Relaxed crystal structures

HfNiAl4 (Cmcm), relaxed in PBE:
{"group": "Cmcm", "cell": {"a": 3.952, "b": 14.812, "c": 6.553}, "sites": [["Hf", "4c", 0, 0.119, 0.25], ["Ni", "4c", 0, 0.7718, 0.25], ["Al", "8f", 0, 0.3147, 0.0505], ["Al", "4c", 0, 0.9285, 0.25], ["Al", "4b", 0, 0.5, 0]]}

NiPtAl4 (I41/amd), relaxed in r2SCAN:
{"group": "I4_1/amd", "origin": 1, "cell": {"a": 5.789, "c": 11.495}, "sites": [["Pt", "4a", 0, 0, 0], ["Ni", "4b", 0, 0, 0.5], ["Al", "16f", 0.2643, 0.25, 0.125]]}

NiPtAl4 (R-3m), relaxed in r2SCAN:
{"group": "R-3m", "cell": {"a": 4.073, "c": 20.094}, "sites": [["Pt", "3a", 0, 0, 0], ["Ni", "3b", 0, 0, 0.5], ["Al", "6c", 0, 0, 0.1299], ["Al", "6c", 0, 0, 0.3811]]}

Sc4NiPt (P21/m), relaxed in r2SCAN:
{"group": "P2_1/m", "cell": {"a": 6.495, "b": 4.477, "c": 8.057, "beta": 88.89}, "sites": [["Pt", "2e", 0.2579, 0.25, 0.0987], ["Ni", "2e", 0.7593, 0.25, 0.4094], ["Sc", "2e", 0.8471, 0.25, 0.0881], ["Sc", "2e", 0.3584, 0.25, 0.4289], ["Sc", "2e", 0.9796, 0.25, 0.668], ["Sc", "2e", 0.4908, 0.25, 0.823]]}

Sc4NiAs (I422), relaxed in PBE:
{"group": "I422", "cell": {"a": 6.488, "c": 5.691}, "sites": [["Ni", "2a", 0, 0, 0], ["As", "2b", 0, 0, 0.5], ["Sc", "8j", 0.1709, 0.6709, 0.25]]}

Sc4NiAs (P21/m), relaxed in r2SCAN:
{"group": "P2_1/m", "cell": {"a": 7.148, "b": 3.995, "c": 8.224, "beta": 85.87}, "sites": [["As", "2e", 0.2454, 0.25, 0.1245], ["Ni", "2e", 0.7545, 0.25, 0.3909], ["Sc", "2e", 0.8544, 0.25, 0.0902], ["Sc", "2e", 0.3543, 0.25, 0.4493], ["Sc", "2e", 0.9624, 0.25, 0.6636], ["Sc", "2e", 0.4805, 0.25, 0.8283]]}

NiRhAl4 (R-3m), relaxed in PBE:
{"group": "R-3m", "cell": {"a": 4.076, "c": 20.108}, "sites": [["Rh", "3a", 0, 0, 0], ["Ni", "3b", 0, 0, 0.5], ["Al", "6c", 0, 0, 0.1283], ["Al", "6c", 0, 0, 0.379]]}

Y4NiAs (P21/m), relaxed in r2SCAN:
{"group": "P2_1/m", "cell": {"a": 7.8, "b": 4.297, "c": 8.814, "beta": 85.93}, "sites": [["As", "2e", 0.2408, 0.25, 0.1258], ["Ni", "2e", 0.7583, 0.25, 0.3905], ["Y", "2e", 0.8531, 0.25, 0.0911], ["Y", "2e", 0.3514, 0.25, 0.4554], ["Y", "2e", 0.9589, 0.25, 0.6644], ["Y", "2e", 0.4871, 0.25, 0.8353]]}

LaNiAl4 (Cmcm), relaxed in PBE:
{"group": "Cmcm", "cell": {"a": 4.161, "b": 15.968, "c": 6.713}, "sites": [["La", "4c", 0, 0.1143, 0.25], ["Ni", "4c", 0, 0.7745, 0.25], ["Al", "8f", 0, 0.3077, 0.0548], ["Al", "4c", 0, 0.9202, 0.25], ["Al", "4b", 0, 0.5, 0]]}

NiRhAl4 (Pmn21), relaxed in r2SCAN:
{"group": "Pmn2_1", "cell": {"a": 4.047, "b": 5.109, "c": 7.953}, "sites": [["Ni", "2a", 0, 0.0294, 0], ["Rh", "2a", 0, 0.525, 0.1903], ["Al", "2a", 0, 0.0665, 0.3085], ["Al", "2a", 0, 0.1714, 0.6603], ["Al", "2a", 0, 0.5964, 0.8777], ["Al", "2a", 0, 0.6732, 0.5219]]}
